Relaxed point defects in BCuTe2 (Pna21)

Each is one defect in a periodic cell, named by the atoms that it adds and removes. Nearby atoms may have rearranged, and its site needn't be the most stable one. Unless it was free, the lattice is the bulk crystal's, which may come from another functional.

Te in place of one Cu atom (B16Cu15Te33, charge +2, atomic moments summing to 0.7 μB), loosely relaxed in r2SCAN:
64
Lattice="-6.7159 -7.951 6.4912 6.7159 -7.951 6.4912 -6.7159 7.951 6.4912" pbc="T T T"
Te 0.704 -2.844 2.532
B -0.453 -0.953 3.21
Te -3.791 -3.065 5.506
Te -0.433 -0.86 5.529
Te 2.642 -6.863 5.807
Te -4.081 -6.834 5.834
Te -0.699 -5.072 5.767
Te -4.082 1.096 5.765
B -6.337 -6.94 6.448
B -2.91 -4.933 6.403
B -6.273 0.996 6.446
B 0.438 -6.946 6.456
B 3.793 -4.99 6.47
Cu -6.104 -2.98 6.503
Cu 0.571 -2.968 6.509
Cu -2.76 -0.977 6.497
B -2.941 2.956 6.464
Cu -6.123 4.986 6.507
Te -6.491 -7.001 8.717
Te -2.773 -4.486 8.671
Te 0.359 -7.099 8.767
Te 3.739 -4.864 8.786
Te -6.311 0.871 8.767
Te -2.955 2.979 8.792
Te -2.454 -9.511 8.879
Te 0.786 -10.874 9.018
Te 4.058 -9.038 9.032
Te -6.047 -2.846 9.027
Te 0.715 -2.836 9.024
Te -2.687 -1.027 9.021
B -3.849 -11.074 9.738
B 2.947 -10.915 9.71
B -0.344 -9.046 9.709
Cu 2.692 -6.96 9.733
B -3.875 -2.854 9.724
B -7.193 -0.987 9.707
B -0.493 -1.001 9.729
Cu -7.256 2.998 9.746
Cu -7.375 -4.905 9.777
Cu -0.522 -4.938 9.772
Cu -4.031 0.958 9.791
Te -3.382 -7.033 9.967
Te -3.832 -11.093 12.031
Te -0.437 -8.844 12.012
Te -10.537 -3.121 12.019
Te -3.801 -3.097 12.04
Te -7.144 -0.868 12.015
Te -0.464 -0.881 12.028
Te -0.73 -13.003 12.276
Te -7.454 -5.051 12.297
Te -0.692 -5.064 12.282
Te -4.089 -6.853 12.654
Cu -9.492 -0.996 12.914
Cu -2.729 -9.056 13.01
B -6.379 -6.932 13.002
B -2.856 -4.924 13.009
Cu -6.117 -2.972 12.992
Cu -2.776 -1.001 13.007
Te -6.34 -7.07 15.323
Te -2.876 -4.836 15.324
Te -2.663 -9.063 15.54
B -3.819 -10.923 16.2
Cu -3.971 -6.946 16.246
Cu -7.335 -4.947 16.25

Te in place of one B atom (B15Cu16Te33, charge +1), loosely relaxed in r2SCAN:
64
Lattice="-6.7159 -7.951 6.4912 6.7159 -7.951 6.4912 -6.7159 7.951 6.4912" pbc="T T T"
Te 0.689 -2.844 2.55
B -0.494 -1.038 3.358
Te -3.775 -3.157 5.519
Te -3.515 -6.906 5.691
Te -0.545 -0.872 5.651
Te 2.677 -6.79 5.782
Te -0.582 -5.027 5.755
Te -4.099 1.133 5.774
Te -6.27 -6.871 6.429
B 0.496 -6.93 6.45
B -2.742 -4.949 6.46
B 3.684 -4.843 6.462
Cu 0.54 -2.928 6.522
Cu -2.912 -0.992 6.49
B -6.275 1.02 6.454
B -2.941 2.973 6.473
Cu -6.077 4.867 6.529
Cu -6.03 -2.834 6.553
Te 0.431 -7.085 8.768
Te -2.925 -4.868 8.779
Te 3.778 -4.852 8.776
Te -6.289 0.861 8.767
Te -2.984 3.104 8.776
Te 0.739 -10.823 9.031
Te -2.617 -9.082 9.04
Te 4.066 -9.037 9.049
Te -6.029 -2.901 9.044
Te 0.717 -2.941 8.995
Te -2.734 -1.123 8.975
Te -6.224 -7.085 9.266
B -0.543 -1.147 9.628
B -3.842 -10.91 9.707
B 2.925 -10.92 9.698
B -0.424 -8.967 9.706
Cu 2.743 -6.951 9.748
B -3.833 -2.992 9.697
B -7.168 -1.015 9.687
Cu -7.292 2.982 9.723
Cu -0.605 -4.997 9.754
Cu -7.364 -4.935 9.844
Cu -3.973 0.994 9.752
Cu -3.808 -6.998 9.867
Te -0.674 -1.319 11.86
Te -3.918 -10.944 12.019
Te -0.419 -8.786 12.019
Te -10.492 -3.099 12.024
Te -3.834 -3.14 12.02
Te -7.023 -0.881 11.992
Te -0.993 -12.46 12.096
Te -0.708 -5.099 12.268
Te -4.056 -6.842 12.371
Te -7.453 -5.069 12.357
Cu -2.738 -8.942 12.987
B -6.286 -6.945 13.034
B -2.89 -4.964 12.972
Cu -6.126 -3 13.019
Cu -9.279 -1.143 13.029
Cu -2.866 -0.977 13.021
Te -2.909 -4.837 15.273
Te -6.301 -7.131 15.362
Te -2.646 -9.087 15.502
Cu -7.348 -4.953 16.143
B -3.813 -10.937 16.197
Cu -3.909 -6.972 16.192

Cu in place of one Te atom (B16Cu17Te31, charge +1), loosely relaxed in r2SCAN:
64
Lattice="-6.7159 -7.951 6.4912 6.7159 -7.951 6.4912 -6.7159 7.951 6.4912" pbc="T T T"
Te 0.692 -2.879 2.535
B -0.467 -1.021 3.23
Te -3.784 -3.105 5.549
Te -0.406 -0.885 5.537
Te -4.07 -6.853 5.791
Te 2.659 -6.844 5.791
Te -0.71 -5.079 5.791
Te -4.024 1.102 5.783
B 0.443 -6.951 6.456
B -6.255 -6.945 6.508
B -2.918 -4.996 6.498
B 3.823 -4.951 6.476
Cu -6.119 -2.959 6.5
Cu 0.591 -2.99 6.51
Cu -2.74 -1.001 6.499
B -6.239 1.022 6.466
B -2.886 2.983 6.458
Cu -6.093 4.973 6.501
Te -6.271 -7.083 8.85
Te 0.414 -7.077 8.774
Te -2.968 -4.872 8.844
Te 3.783 -4.848 8.785
Te -6.291 0.883 8.781
Te -2.93 3.097 8.779
Te 0.692 -10.819 9.032
Te 4.05 -9.053 9.038
Te -6.017 -2.867 9.033
Te 0.696 -2.882 9.039
Te -2.651 -1.093 9.032
Te -2.679 -9.035 9.083
B -3.822 -10.938 9.707
B 2.893 -10.94 9.709
B -0.455 -8.951 9.717
Cu 2.736 -6.952 9.747
Cu -0.615 -4.972 9.744
B -3.81 -2.969 9.73
B -7.179 -0.992 9.696
B -0.438 -1.002 9.707
Cu -7.329 2.977 9.75
Cu -7.327 -4.965 9.755
Cu -3.969 0.996 9.755
Cu -3.946 -7.002 9.952
Te -3.802 -11.024 12.028
Te -0.443 -8.789 12.035
Te -10.48 -3.098 12.025
Te -3.755 -3.15 12.038
Te -7.145 -0.888 12.029
Te -0.409 -0.88 12.031
Te -0.69 -13.025 12.281
Te -7.355 -5.115 12.275
Te -0.655 -5.087 12.261
Cu -4.156 -6.629 12.526
Cu -2.775 -8.875 12.937
B -6.21 -6.981 12.903
B -2.853 -5.038 12.921
Cu -6.092 -2.985 12.99
Cu -9.476 -0.978 13.024
Cu -2.743 -0.996 12.994
Te -6.291 -7.075 15.221
Te -2.936 -4.863 15.233
Te -2.678 -9.031 15.485
B -3.819 -10.922 16.186
Cu -3.975 -6.951 16.237
Cu -7.319 -4.974 16.24

Cu in place of one Te atom (B16Cu17Te31, charge -1), loosely relaxed in r2SCAN:
64
Lattice="-6.7159 -7.951 6.4912 6.7159 -7.951 6.4912 -6.7159 7.951 6.4912" pbc="T T T"
Te 0.72 -2.787 2.584
Te -2.548 -1.041 2.598
B -0.287 -0.8 3.407
Te -3.773 -3.09 5.539
Te -0.42 -0.891 5.654
Te 2.684 -6.854 5.8
Te -4.07 -6.822 5.804
Te -0.704 -5.068 5.788
Te -4.058 1.109 5.786
B 0.473 -6.936 6.451
B -2.902 -4.979 6.472
B 3.86 -4.974 6.459
Cu -6.106 -2.976 6.511
Cu 0.625 -3.011 6.54
Cu -2.772 -0.983 6.53
B -6.255 1.024 6.464
B -2.874 2.964 6.455
Cu -6.105 5.008 6.532
B -6.253 -6.831 6.554
Cu -6.568 -7.473 8.426
Te 0.417 -7.055 8.777
Te -3.045 -4.911 8.803
Te 3.922 -4.905 8.791
Te -6.275 0.862 8.793
Te -2.908 3.104 8.774
Te 0.708 -10.768 9.013
Te -6.007 -2.925 9.041
Te -2.637 -1.125 9.047
Te -2.732 -8.986 9.083
Te 0.725 -2.928 9.056
B -3.808 -10.92 9.697
B 2.94 -10.88 9.705
B -0.491 -8.923 9.698
Cu 2.746 -6.951 9.742
Cu -7.039 -5.323 9.659
B -3.809 -2.979 9.721
B -7.18 -1.033 9.714
B -0.435 -1.035 9.724
Cu -7.306 3.008 9.731
Cu -4.704 -6.709 9.769
Cu -0.689 -4.992 9.762
Cu -3.941 0.992 9.758
Te -3.782 -11.061 12.04
Te -0.411 -8.813 12.036
Te -10.477 -3.105 12.049
Te -7.153 -0.87 12.04
Te -0.365 -0.806 12.033
Te -3.764 -3.077 12.052
Te -0.69 -12.991 12.224
Te -7.392 -5.126 12.24
Te -4.093 -6.849 12.264
Te -0.704 -5.054 12.299
B -2.913 -4.977 12.949
Cu -2.743 -8.945 12.99
B -6.249 -6.96 13.035
Cu -6.113 -2.997 12.97
Cu -9.481 -0.968 13.039
Cu -2.68 -0.983 13.039
Te -6.275 -7.086 15.322
Te -2.94 -4.838 15.278
Te -2.658 -9.071 15.527
B -3.752 -10.987 16.217
Cu -7.293 -4.924 16.201
Cu -3.937 -6.956 16.266

Cu in place of one Te atom (B16Cu17Te31, charge -3), loosely relaxed in r2SCAN:
64
Lattice="-6.7159 -7.951 6.4912 6.7159 -7.951 6.4912 -6.7159 7.951 6.4912" pbc="T T T"
Te 0.637 -2.895 2.584
B -0.479 -0.983 3.255
Te -3.856 -3.066 5.636
Te -0.434 -0.859 5.572
Te 2.619 -6.914 5.792
Te -4.075 -6.829 5.764
Te -0.716 -5.067 5.762
Te -4.001 1.081 5.798
B 0.418 -6.971 6.433
B -2.919 -4.935 6.449
B -6.171 0.989 6.407
B -6.259 -6.963 6.538
B 3.779 -5.021 6.457
Cu -6.211 -2.985 6.535
Cu 0.646 -2.963 6.483
B -2.977 3.016 6.459
Cu -6.137 5.013 6.55
Cu -2.736 -1.008 6.571
Te 0.408 -7.12 8.759
Te -2.966 -4.867 8.751
Te 3.754 -4.848 8.788
Te -6.306 0.882 8.75
Te -2.961 3.129 8.796
Te -6.176 -7.1 8.873
Te 4.047 -9.033 9.049
Te 0.685 -2.818 9.015
Te 0.708 -10.815 9.064
Te -2.715 -9.011 9.099
Te -6.071 -2.881 9.054
Te -2.689 -1.118 9.087
Cu -0.548 -4.96 9.627
B -3.88 -10.931 9.75
B -0.492 -8.989 9.717
Cu 2.737 -6.957 9.75
B -3.863 -3.006 9.728
B -7.23 -0.987 9.672
Cu -7.471 2.931 9.71
B 2.903 -10.903 9.84
Cu -7.349 -5.027 9.781
B -0.502 -0.976 9.77
Cu -3.989 1.004 9.751
Cu -3.31 -6.869 10.443
Te -0.476 -8.805 12.043
B -2.687 -5.727 12.002
Te -3.726 -3.468 11.977
Te -10.545 -3.043 12.028
Te -7.158 -0.912 12.021
Te -3.711 -11.026 12.06
Te -0.509 -0.874 12.084
Te -0.527 -5.117 12.156
Te -0.728 -13.07 12.293
Te -7.511 -5.085 12.322
Cu -4.487 -6.286 12.656
Cu -2.561 -7.592 12.866
B -6.332 -6.893 12.963
Cu -6.046 -3.02 13
Cu -2.864 -1.185 13.008
Cu -9.492 -0.947 13.043
Te -3.058 -4.726 15.226
Te -6.308 -7.091 15.276
Te -2.682 -9.003 15.388
B -3.83 -10.868 16.17
Cu -3.939 -6.896 16.206
Cu -7.327 -4.978 16.245

Cu in place of one Te atom (B16Cu17Te31, charge -2, atomic moments summing to 0.6 μB), loosely relaxed in r2SCAN:
64
Lattice="-6.7159 -7.951 6.4912 6.7159 -7.951 6.4912 -6.7159 7.951 6.4912" pbc="T T T"
Te 0.643 -2.891 2.585
B -0.48 -0.986 3.247
Te -3.856 -3.081 5.623
Te -0.425 -0.867 5.56
Te -4.082 -6.853 5.78
Te 2.627 -6.9 5.793
Te -0.72 -5.078 5.78
Te -4 1.081 5.797
B 0.428 -6.969 6.443
B -6.164 0.975 6.421
B -6.271 -6.967 6.531
B -2.928 -4.973 6.455
B 3.779 -5.008 6.459
Cu -6.205 -3.001 6.536
Cu 0.636 -2.973 6.495
Cu -2.729 -1.023 6.545
B -2.973 3.018 6.453
Cu -6.118 5.032 6.554
Te 0.413 -7.116 8.767
Te -2.98 -4.846 8.765
Te 3.757 -4.838 8.784
Te -6.302 0.877 8.767
Te -2.962 3.141 8.79
Te -6.191 -7.098 8.861
Te 0.678 -2.841 9.025
Te 0.699 -10.826 9.054
Te 4.037 -9.058 9.06
Te -2.71 -8.998 9.113
Te -6.071 -2.885 9.054
Te -2.689 -1.106 9.068
B -0.481 -8.987 9.715
Cu 2.743 -6.955 9.75
Cu -0.583 -4.98 9.665
B -3.869 -2.977 9.725
B -7.224 -0.992 9.679
Cu -7.451 2.937 9.731
B -3.879 -10.921 9.759
B 2.882 -10.929 9.825
Cu -7.352 -5.028 9.781
B -0.504 -0.989 9.756
Cu -3.983 1.01 9.753
Cu -3.333 -6.823 10.452
Te -0.455 -8.818 12.037
B -2.677 -5.648 12.027
Te -3.722 -3.413 11.973
Te -10.54 -3.041 12.013
Te -7.145 -0.911 12.028
Te -3.723 -11.013 12.067
Te -0.503 -0.88 12.07
Te -0.518 -5.109 12.199
Te -0.731 -13.07 12.294
Te -7.508 -5.096 12.318
Cu -4.486 -6.254 12.633
Cu -2.593 -7.642 12.718
B -6.327 -6.905 12.964
Cu -6.055 -3.038 12.994
Cu -2.848 -1.144 13.011
Cu -9.48 -0.956 13.051
Te -3.043 -4.763 15.235
Te -6.31 -7.095 15.282
Te -2.677 -8.995 15.397
B -3.837 -10.865 16.16
Cu -3.949 -6.91 16.229
Cu -7.336 -4.984 16.248

B in place of one Te atom (B17Cu16Te31, charge +1), loosely relaxed in r2SCAN:
64
Lattice="-6.7159 -7.951 6.4912 6.7159 -7.951 6.4912 -6.7159 7.951 6.4912" pbc="T T T"
Te 0.714 -2.747 2.519
B -0.251 -0.629 3.101
Te -3.78 -3.09 5.548
Te -0.377 -0.808 5.457
Te 2.665 -6.838 5.785
Te -0.711 -5.062 5.784
Te -4.05 1.099 5.79
Te -4.124 -6.861 5.908
B 0.451 -6.925 6.46
B -2.917 -4.964 6.499
B 3.851 -4.975 6.497
Cu -6.113 -2.992 6.516
Cu 0.604 -2.94 6.466
Cu -2.693 -0.994 6.477
B -6.253 1.012 6.484
B -2.855 2.971 6.467
Cu -6.093 4.96 6.5
B -6.323 -7.009 6.872
B -6.442 -7.312 8.554
Te 0.418 -7.051 8.782
Te -3.01 -4.895 8.811
Te 3.926 -4.915 8.812
Te -6.257 0.897 8.802
Te -2.89 3.127 8.788
Te 0.662 -10.81 9.042
Te 4.082 -9.004 9.016
Te -6.008 -2.895 9.044
Te 0.74 -2.918 9.014
Te -2.607 -1.116 9.018
Te -2.751 -8.983 9.079
Cu -4.75 -6.782 9.635
Cu -6.944 -5.497 9.603
B -3.83 -10.921 9.711
B 2.912 -10.902 9.716
B -0.486 -8.921 9.718
Cu 2.744 -6.957 9.745
Cu -0.643 -4.977 9.747
B -3.809 -2.979 9.705
B -7.173 -1.007 9.722
B -0.412 -1.044 9.746
Cu -3.908 0.995 9.738
Cu -7.337 3.032 9.729
Te -0.43 -8.828 12.05
Te -3.777 -3.08 12.029
Te -7.151 -0.867 12.045
Te -3.758 -11.052 12.052
Te -10.463 -3.108 12.05
Te -0.423 -0.895 12.067
Te -4.083 -6.822 12.233
Te -7.374 -5.091 12.235
Te -0.691 -5.071 12.283
Te -0.662 -13.098 12.366
Cu -2.771 -8.907 13.002
B -6.251 -6.934 13.001
B -2.907 -4.956 12.957
Cu -6.106 -2.976 12.995
Cu -9.472 -0.976 13.038
Cu -2.76 -0.983 12.994
Te -6.282 -7.091 15.307
Te -2.968 -4.849 15.282
Te -2.665 -9.041 15.544
B -3.736 -10.986 16.225
Cu -3.979 -6.952 16.336
Cu -7.296 -4.996 16.31

B in place of one Te atom (B17Cu16Te31, charge -1), relaxed in r2SCAN:
64
Lattice="-6.7159 -7.951 6.4912 6.7159 -7.951 6.4912 -6.7159 7.951 6.4912" pbc="T T T"
Te 0.744 -2.772 2.52
B -0.278 -0.677 3.01
Te -0.385 -0.804 5.434
Te -3.784 -3.101 5.551
Te 2.661 -6.842 5.792
Te -0.718 -5.064 5.796
Te -4.057 1.096 5.793
Te -4.145 -6.856 5.935
B 0.458 -6.93 6.462
B -2.919 -4.987 6.5
B 3.843 -4.986 6.483
Cu -6.121 -3 6.529
Cu 0.592 -2.93 6.465
Cu -2.686 -1.005 6.477
B -6.255 1.001 6.475
B -2.871 2.963 6.466
Cu -6.094 4.967 6.499
B -6.356 -7.011 6.881
B -6.512 -7.257 8.589
Te 0.418 -7.071 8.789
Te -2.998 -4.865 8.818
Te 3.921 -4.913 8.806
Te -6.272 0.905 8.804
Te -2.884 3.115 8.795
Te 0.697 -10.811 9.044
Te 4.103 -9.007 9.008
Te 0.739 -2.916 9.015
Te -2.625 -1.111 9.02
Te -2.703 -8.994 9.092
Te -6.02 -2.871 9.064
Cu -7.041 -5.416 9.539
B -3.784 -10.905 9.697
B 2.938 -10.893 9.715
B -0.478 -8.947 9.714
Cu 2.742 -6.953 9.747
Cu -4.9 -6.488 9.679
B -3.809 -2.947 9.711
B -7.173 -0.976 9.719
B -0.429 -1.037 9.735
Cu -3.923 1.001 9.746
Cu -7.303 3.066 9.737
Cu -0.644 -4.98 9.753
Te -3.771 -11.063 12.041
Te -10.473 -3.106 12.044
Te -3.789 -3.091 12.044
Te -7.155 -0.861 12.049
Te -0.409 -0.885 12.047
Te -0.428 -8.832 12.05
Te -4.105 -6.817 12.214
Te -7.412 -5.093 12.221
Te -0.699 -5.076 12.288
Te -0.68 -13.095 12.37
Cu -2.781 -8.909 12.989
B -6.262 -6.941 12.985
B -2.909 -4.986 12.952
Cu -6.13 -2.998 12.995
Cu -2.747 -0.995 12.986
Cu -9.471 -0.981 13.052
Te -6.285 -7.098 15.294
Te -2.949 -4.857 15.293
Te -2.667 -9.04 15.539
B -3.734 -10.975 16.214
Cu -7.278 -4.992 16.317
Cu -3.989 -6.95 16.35

B in place of one Te atom (B17Cu16Te31, charge -3), loosely relaxed in r2SCAN:
64
Lattice="-6.7159 -7.951 6.4912 6.7159 -7.951 6.4912 -6.7159 7.951 6.4912" pbc="T T T"
Te 0.697 -2.948 2.541
Te -2.633 -1.127 2.622
B -0.408 -1.078 3.237
Te -0.131 -0.781 5.485
Te -3.738 -3.036 5.596
Te -4.079 -6.829 5.815
Te 2.636 -6.835 5.805
Te -0.746 -5.069 5.838
Te -4.036 1.139 5.815
B -6.262 0.997 6.449
B -2.909 3.105 6.431
B -6.267 -6.962 6.52
B 0.429 -6.941 6.477
B 3.822 -4.961 6.493
Cu 0.585 -2.989 6.514
Cu -6.115 -2.931 6.512
Cu -2.574 -0.916 6.545
Cu -6.179 4.937 6.527
B -2.948 -4.968 6.552
Te -6.279 -7.103 8.827
Te 0.409 -7.11 8.805
Te 3.784 -4.84 8.814
Te -6.305 0.856 8.793
Te -2.918 3.123 8.788
Te -3.003 -4.905 8.9
Te -2.685 -9.043 9.049
Te 0.688 -10.86 9.069
Te -6.035 -2.882 9.051
Te 0.665 -2.88 9.065
Te -2.638 -1.128 9.095
B 2.894 -10.953 9.741
B -3.824 -10.939 9.731
B -0.495 -8.998 9.724
B -7.227 -1.012 9.7
Cu -3.969 0.997 9.748
Cu 2.748 -6.958 9.771
Cu -7.343 -4.963 9.833
Cu -0.616 -4.993 9.766
B -3.847 -2.974 9.763
Cu -7.392 2.937 9.782
B -0.451 -0.998 9.872
Cu -4.117 -6.896 10.257
B -4.929 -7.587 12.043
Te -10.593 -3.016 12.035
Te -7.149 -0.873 12.036
Te -3.762 -11.02 12.061
Te -0.548 -8.805 12.058
Te -3.812 -3.16 12.067
Te -0.503 -0.887 12.149
Te -0.692 -13.035 12.309
Te -7.495 -5.072 12.338
Te -0.713 -5.105 12.295
B -3.9 -6.494 12.372
Cu -3.131 -8.495 12.577
B -2.996 -5.191 12.836
Cu -6.176 -3.007 13.005
Cu -9.473 -0.972 13.014
Cu -2.843 -1.018 13.075
Te -6.34 -7.21 15.275
Te -2.987 -4.891 15.26
Te -2.696 -9.04 15.448
B -3.849 -10.897 16.204
Cu -4.043 -6.976 16.268
Cu -7.288 -5.089 16.266

B in place of one Te atom (B17Cu16Te31, charge -2, atomic moments summing to 0.6 μB), loosely relaxed in r2SCAN:
64
Lattice="-6.7159 -7.951 6.4912 6.7159 -7.951 6.4912 -6.7159 7.951 6.4912" pbc="T T T"
Te 0.691 -2.95 2.538
Te -2.641 -1.125 2.607
B -0.418 -1.082 3.222
Te -0.126 -0.779 5.466
Te -3.741 -3.035 5.582
Te -4.091 -6.829 5.798
Te 2.641 -6.847 5.812
Te -0.752 -5.066 5.83
Te -4.028 1.134 5.819
B -2.895 3.086 6.441
B -6.269 -6.952 6.514
B 0.425 -6.937 6.476
B -2.958 -4.974 6.536
B 3.824 -4.972 6.497
Cu 0.561 -2.986 6.518
Cu -6.115 -2.92 6.504
B -6.257 0.991 6.458
Cu -6.171 4.943 6.523
Cu -2.589 -0.934 6.55
Te -6.31 -7.093 8.817
Te 0.41 -7.098 8.807
Te 3.78 -4.843 8.814
Te -6.306 0.869 8.797
Te -2.907 3.127 8.792
Te -3.004 -4.891 8.879
Te -6.041 -2.879 9.044
Te 0.674 -10.838 9.064
Te -2.721 -9.016 9.089
Te 0.667 -2.877 9.069
Te -2.64 -1.124 9.098
B -3.836 -10.937 9.738
B 2.886 -10.946 9.726
B -0.509 -8.968 9.742
B -7.219 -1.003 9.704
Cu 2.748 -6.959 9.778
Cu -7.35 -4.954 9.835
Cu -0.622 -4.984 9.752
B -3.854 -2.97 9.76
Cu -3.968 1.002 9.754
Cu -7.401 2.943 9.78
B -0.445 -0.993 9.856
Cu -4.128 -6.898 10.22
B -4.863 -7.649 11.986
Te -10.581 -3.029 12.046
Te -7.162 -0.866 12.041
Te -3.787 -11.036 12.069
Te -0.569 -8.796 12.074
Te -3.816 -3.184 12.064
Te -0.481 -0.883 12.132
Te -0.691 -13.024 12.309
B -3.783 -6.56 12.324
Te -7.463 -5.063 12.336
Te -0.698 -5.103 12.283
Cu -3.146 -8.556 12.79
B -2.959 -5.205 12.831
Cu -6.177 -2.986 13.002
Cu -9.492 -0.955 13.039
Cu -2.815 -1.047 13.058
Te -2.99 -4.893 15.247
Te -6.356 -7.191 15.256
Te -2.701 -9.04 15.482
B -3.847 -10.907 16.209
Cu -4.063 -6.957 16.25
Cu -7.276 -5.063 16.269

B in place of one Cu atom (B17Cu15Te32, charge +2), loosely relaxed in r2SCAN:
64
Lattice="-6.7159 -7.951 6.4912 6.7159 -7.951 6.4912 -6.7159 7.951 6.4912" pbc="T T T"
Te -2.627 -1.075 2.54
Te 0.666 -2.886 2.555
B -0.423 -1.014 3.265
Te -3.779 -3.135 5.548
Te -0.454 -0.91 5.56
Te -4.056 -6.872 5.718
Te 2.664 -6.855 5.788
Te -0.718 -5.088 5.81
Te -4.056 1.103 5.812
B -6.2 -6.929 6.455
B 0.469 -6.946 6.467
B -2.915 -5.056 6.452
B 3.836 -5.002 6.467
Cu -6.1 -2.976 6.498
Cu 0.604 -2.998 6.525
Cu -2.781 -1.016 6.524
B -6.25 1.025 6.495
B -2.904 2.975 6.481
Cu -6.096 4.987 6.515
Te 0.459 -7.049 8.793
Te 3.811 -4.868 8.792
Te -6.294 0.882 8.812
Te -2.932 3.18 8.802
Te -6.164 -7.055 8.861
Te -2.979 -4.994 8.851
Te -6.02 -2.869 9.026
Te 0.713 -2.876 9.043
Te -2.656 -1.184 9.045
Te 0.654 -10.782 9.052
Te -2.75 -8.928 9.053
B 2.893 -10.904 9.697
B -0.477 -8.86 9.749
B -3.996 -6.962 9.741
B -7.18 -1 9.725
B -0.444 -1.017 9.701
Cu -3.956 0.999 9.747
B -3.895 -10.885 9.76
Cu 2.777 -6.957 9.782
Cu -7.289 -4.96 9.761
Cu -0.611 -4.975 9.753
B -3.862 -3.028 9.776
Cu -7.376 2.962 9.765
Te -10.487 -3.099 12.048
Te -7.15 -0.867 12.047
Te -0.406 -0.86 12.043
Te -3.788 -11.061 12.061
Te -0.411 -8.797 12.051
Te -3.801 -3.088 12.066
Te -4.057 -6.879 12.151
Te -0.679 -13.029 12.29
Te -7.426 -5.063 12.283
Te -0.675 -5.065 12.274
B -6.305 -6.959 12.881
B -2.864 -4.957 12.889
Cu -2.738 -8.952 12.985
Cu -6.128 -2.973 13.022
Cu -9.487 -0.961 13.014
Cu -2.732 -0.984 12.996
Te -6.298 -7.087 15.219
Te -2.962 -4.847 15.222
Te -2.663 -9.06 15.513
B -3.797 -10.939 16.214
Cu -3.97 -6.963 16.166
Cu -7.317 -4.979 16.241

B in place of one Cu atom (B17Cu15Te32, charge +1, atomic moments summing to 0.6 μB), loosely relaxed in r2SCAN:
64
Lattice="-6.7159 -7.951 6.4912 6.7159 -7.951 6.4912 -6.7159 7.951 6.4912" pbc="T T T"
Te 0.688 -2.893 2.548
Te -2.619 -1.075 2.54
B -0.403 -1.014 3.264
Te -3.779 -3.12 5.534
Te -0.436 -0.9 5.564
Te -4.033 -6.86 5.765
Te 2.655 -6.859 5.792
Te -0.701 -5.081 5.804
Te -4.063 1.094 5.792
B 0.457 -6.952 6.465
B -6.188 -6.934 6.476
B -2.896 -5.012 6.461
B 3.829 -5.008 6.478
Cu -6.1 -2.978 6.503
Cu 0.613 -2.995 6.529
Cu -2.767 -1.006 6.518
B -6.259 1.017 6.473
B -2.901 2.954 6.477
Cu -6.1 4.974 6.506
Te 0.413 -7.058 8.789
Te -3.055 -4.895 8.829
Te 3.811 -4.862 8.801
Te -6.309 0.889 8.796
Te -2.917 3.085 8.8
Te -6.158 -7.062 8.871
Te 0.672 -10.776 9.047
Te -6.014 -2.837 9.032
Te -2.642 -1.083 9.045
Te -2.754 -9.039 9.085
Te 0.686 -2.901 9.051
B -3.856 -10.976 9.736
B 2.908 -10.91 9.689
B -0.495 -8.902 9.731
B -3.966 -6.968 9.735
Cu -0.689 -4.988 9.741
B -3.835 -2.911 9.744
B -7.188 -0.99 9.717
B -0.432 -1.002 9.707
Cu 2.747 -6.955 9.753
Cu -7.272 -4.948 9.762
Cu -3.979 0.995 9.751
Cu -7.359 2.972 9.76
Te -0.42 -8.813 12.043
Te -3.798 -3.073 12.038
Te -7.159 -0.872 12.042
Te -3.78 -11.082 12.05
Te -4.071 -6.873 12.144
Te -10.482 -3.106 12.052
Te -0.404 -0.859 12.05
Te -0.679 -13.037 12.308
Te -7.419 -5.071 12.286
Te -0.694 -5.068 12.266
B -6.286 -6.955 12.912
B -2.886 -4.96 12.878
Cu -2.751 -8.951 12.976
Cu -6.118 -2.973 13.014
Cu -9.482 -0.98 13.045
Cu -2.734 -0.984 12.999
Te -6.284 -7.07 15.246
Te -2.953 -4.863 15.223
Te -2.671 -9.052 15.515
B -3.814 -10.935 16.213
Cu -3.966 -6.962 16.216
Cu -7.298 -4.961 16.26
